Relaxed structures: CdSe/Cd0.5625Mg0.4375S0.5Se0.5 on Zn0.125Cd0.875Se(001)

Each layer is strained to the substrate's lattice, and an alloy is one quasirandom cell.

Bulk Cd0.5625Mg0.4375S0.5Se0.5, strained in its (001) plane (9 Cd, 7 Mg, 8 S and 8 Se atoms), relaxed in r2SCAN+rVV10:
32
Lattice="8.5659 0 0 0 8.5659 0 0 0 11.2918" pbc="T T T"
Mg 4.283 0.002 0.65
Mg 4.226 4.282 0.594
Cd 0.05 4.331 0.7
Cd 8.547 8.525 0.746
S 6.33 0.029 2.045
S 2.228 4.305 2.011
S 2.219 8.547 1.997
Se 6.345 4.244 2.06
Cd 2.176 2.137 3.378
Mg 6.396 2.057 3.417
Cd 2.229 6.433 3.433
Cd 6.346 6.482 3.49
Se 8.533 2.115 4.838
Se 4.326 2.165 4.92
Se 0.022 6.454 4.9
S 4.266 6.401 4.968
Mg 4.284 4.343 6.297
Cd 8.543 4.265 6.39
Cd 4.251 8.521 6.387
Cd 0.046 0.025 6.466
Se 2.215 4.244 7.811
S 2.176 0.042 7.868
Se 6.333 4.303 7.858
Se 6.403 8.549 7.932
Mg 2.242 2.083 9.221
Mg 6.336 2.167 9.285
Mg 6.397 6.4 9.342
Cd 2.169 6.469 9.261
Se 0.024 2.131 10.521
S 4.265 2.126 10.635
S 8.53 6.44 10.572
S 4.319 6.439 10.678

A superlattice of the two layers (38 Cd, 10 Mg, 12 S and 36 Se atoms), relaxed in r2SCAN:
96
Lattice="8.5659 0 0 0 8.5659 0 0 0 35.556" pbc="T T T"
Cd 4.288 4.317 0.748
Cd 0.008 0.008 0.774
Cd 8.562 4.272 0.755
Cd 4.279 8.535 0.772
Se 2.144 4.282 2.298
Se 6.424 4.288 2.309
Se 2.144 8.564 2.324
Se 6.426 8.559 2.317
Cd 2.147 2.147 3.861
Cd 6.421 2.142 3.858
Cd 2.139 6.417 3.863
Cd 6.429 6.422 3.869
Se 0 2.142 5.408
Se 4.284 2.143 5.416
Se 0.003 6.422 5.42
Se 4.282 6.422 5.414
Cd 0.001 0.003 6.965
Cd 0 4.279 6.967
Cd 4.282 4.283 6.969
Cd 4.282 8.565 6.967
Se 2.14 0 8.518
Se 6.425 0 8.517
Se 2.14 4.282 8.519
Se 6.425 4.282 8.517
Cd 2.139 2.141 10.07
Cd 6.426 2.142 10.068
Cd 2.138 6.424 10.07
Cd 6.426 6.424 10.068
Se 4.283 2.144 11.615
Se 8.564 2.144 11.625
Se 4.283 6.422 11.616
Se 8.564 6.422 11.624
Cd 4.286 0.001 13.16
Cd 8.561 0 13.173
Cd -0.001 4.283 13.181
Cd 4.281 4.282 13.17
Se 2.147 0.001 14.707
Se 6.416 0.004 14.723
Se 2.146 4.283 14.731
Se 6.417 4.28 14.728
Cd 2.154 2.13 16.272
Cd 6.407 2.14 16.285
Cd 2.167 6.437 16.267
Cd 6.394 6.427 16.27
Se 0.005 2.128 17.8
Se 8.564 6.445 17.778
Se 4.274 2.127 17.858
Se 4.28 6.441 17.865
Mg 4.229 4.281 19.241
Mg 4.286 0.005 19.3
Cd 0.04 4.299 19.307
Cd 8.552 8.558 19.36
S 2.219 4.296 20.636
S 2.22 8.554 20.634
S 6.337 0.038 20.68
Se 6.347 4.24 20.695
Cd 2.182 2.14 22.021
Mg 6.398 2.063 22.054
Cd 2.221 6.427 22.059
Cd 6.347 6.482 22.12
Se 8.53 2.115 23.47
Se 0.02 6.45 23.534
Se 4.336 2.175 23.558
S 4.262 6.396 23.596
Mg 4.293 4.348 24.932
Cd 8.542 4.262 25.027
Cd 4.248 8.521 25.01
Cd 0.044 0.024 25.096
Se 2.223 4.241 26.437
S 2.176 0.044 26.495
Se 6.33 4.305 26.495
Se 6.398 8.547 26.556
Mg 2.246 2.083 27.839
Mg 6.321 2.158 27.9
Cd 2.175 6.469 27.887
Mg 6.396 6.409 27.963
Se 0.019 2.13 29.118
S 8.526 6.438 29.183
S 4.261 2.123 29.252
S 4.327 6.442 29.306
Mg 4.224 4.276 30.497
Mg 4.292 0.008 30.564
Cd 0.046 4.326 30.599
Cd 8.547 8.528 30.642
S 2.231 4.303 31.91
S 2.222 8.544 31.892
S 6.335 0.039 31.953
Se 6.337 4.239 31.954
Cd 2.171 2.134 33.275
Mg 6.41 2.068 33.319
Cd 2.244 6.432 33.338
Cd 6.33 6.477 33.387
Se 8.533 2.131 34.747
Se 4.331 2.129 34.805
Se 0.017 6.431 34.783
S 4.271 6.436 34.878
